Relaxed structures: Zn0.25Mg0.75S0.4375Te0.5625/Zn0.4375Cd0.5625Se0.1875Te0.8125 on ZnTe(001)

Each layer is strained to the substrate's lattice, and an alloy is one quasirandom cell.

Bulk Zn0.4375Cd0.5625Se0.1875Te0.8125, strained in its (001) plane (9 Cd, 3 Se, 13 Te and 7 Zn atoms), relaxed in r2SCAN+rVV10:
32
Lattice="8.6083 0 0 0 8.6083 0 0 0 12.9102" pbc="T T T"
Zn 4.26 4.233 0.73
Zn 0.032 4.268 0.746
Zn 0.13 0.086 0.84
Cd 4.186 0.078 0.835
Te 6.447 4.288 2.194
Te 2.148 4.195 2.304
Te 6.569 8.606 2.32
Se 2.034 0.123 2.411
Zn 2.095 2.095 3.888
Cd 2.109 6.514 3.889
Cd 6.491 2.19 4.029
Cd 6.51 6.399 4.039
Te 4.153 2.132 5.51
Te 0.139 2.23 5.641
Te 4.259 6.468 5.681
Te 0.065 6.344 5.81
Cd 0.091 0.045 7.367
Cd 4.188 0.067 7.381
Zn 0.14 4.219 7.353
Cd 4.198 4.233 7.355
Se 2.042 4.181 8.91
Te 6.576 4.195 8.873
Se 2.136 0.129 9.043
Te 6.449 0.101 9.009
Zn 2.101 2.197 10.404
Cd 2.108 6.422 10.356
Zn 6.503 2.189 10.574
Cd 6.51 6.415 10.583
Te 4.258 2.237 11.948
Te 0.05 2.154 12.085
Te 4.233 6.378 12.166
Te 0.091 6.498 12.291

A superlattice of the two layers (13 Cd, 18 Mg, 11 S, 4 Se, 33 Te and 17 Zn atoms), relaxed in r2SCAN:
96
Lattice="8.6083 0 0 0 8.6083 0 0 0 36.9966" pbc="T T T"
Mg 4.435 4.221 0.696
Mg 8.431 4.197 0.811
Mg 4.284 0.1 0.893
Mg 8.601 0.145 1.008
S 6.39 0.136 2.21
S 2.195 0.154 2.247
S 6.391 4.159 2.188
Te 2.173 4.208 2.259
Mg 6.418 6.44 3.291
Mg 2.159 6.679 3.53
Zn 6.297 2.151 3.554
Zn 2.312 2.025 3.721
Te 8.551 2.071 5.001
S 4.36 2.155 4.992
Te 4.363 6.423 5.094
Te 8.525 6.527 5.067
Zn 4.332 4.106 6.388
Mg 4.491 0.191 6.521
Mg 0.033 4.278 6.613
Mg 8.415 0.019 6.845
S 6.337 0.01 8.138
Te 2.329 4.211 8.142
Te 6.333 4.275 8.1
Te 2.26 0.023 8.168
Mg 6.254 1.959 9.599
Mg 6.23 6.637 9.6
Zn 2.367 2.114 9.745
Mg 2.364 6.428 9.842
Te 0.027 2.095 11.007
S 4.32 2.086 11.101
S 4.388 6.517 11.233
Te 8.528 6.531 11.195
Mg 4.514 4.252 12.342
Mg 4.321 0.063 12.555
Mg 8.393 4.222 12.681
Mg 0 0.123 12.902
Te 2.243 4.214 13.899
S 2.264 0.132 13.966
S 6.359 0.123 13.999
S 6.349 4.191 14.003
Mg 6.412 6.468 15.118
Mg 2.204 6.641 15.215
Zn 6.284 2.141 15.328
Zn 2.37 2.046 15.389
Te 0.012 2.105 16.704
S 4.332 2.185 16.715
Te 8.606 6.523 16.822
Te 4.325 6.399 16.869
Zn 4.286 4.086 18.139
Zn 0.023 4.275 18.196
Zn 0.078 0.062 18.37
Cd 4.265 0.172 18.355
Te 2.167 4.172 19.731
Te 6.445 4.24 19.669
Se 2.054 0.12 19.871
Te 6.579 8.606 19.91
Cd 2.139 6.494 21.346
Zn 2.093 2.095 21.356
Cd 6.483 6.337 21.54
Cd 6.512 2.21 21.583
Te 4.142 2.138 23.012
Te 0.171 2.23 23.163
Te 4.248 6.462 23.196
Te 0.077 6.326 23.28
Cd 0.09 0.021 24.87
Cd 4.193 0.074 24.895
Zn 0.143 4.227 24.875
Cd 4.198 4.228 24.876
Se 2.042 4.179 26.434
Te 6.578 4.198 26.4
Te 6.454 0.105 26.538
Se 2.134 0.13 26.562
Zn 2.097 2.199 27.942
Cd 2.101 6.421 27.878
Zn 6.505 2.196 28.117
Cd 6.506 6.417 28.122
Te 4.25 2.271 29.497
Te 0.055 2.165 29.638
Te 4.219 6.368 29.695
Te 0.095 6.489 29.83
Cd 4.133 0.079 31.248
Zn 0.027 4.275 31.236
Zn 4.241 4.259 31.229
Zn 0.138 0.08 31.291
Te 6.439 4.312 32.682
Te 6.536 8.599 32.687
Te 2.13 4.223 32.826
Se 2.028 0.109 32.89
Zn 2.098 2.089 34.372
Cd 6.462 2.135 34.423
Cd 2.087 6.535 34.46
Cd 6.497 6.474 34.484
Te 4.178 2.094 35.988
Te 0.081 2.114 36.067
Te 4.296 6.516 36.204
Te 8.589 6.515 36.345
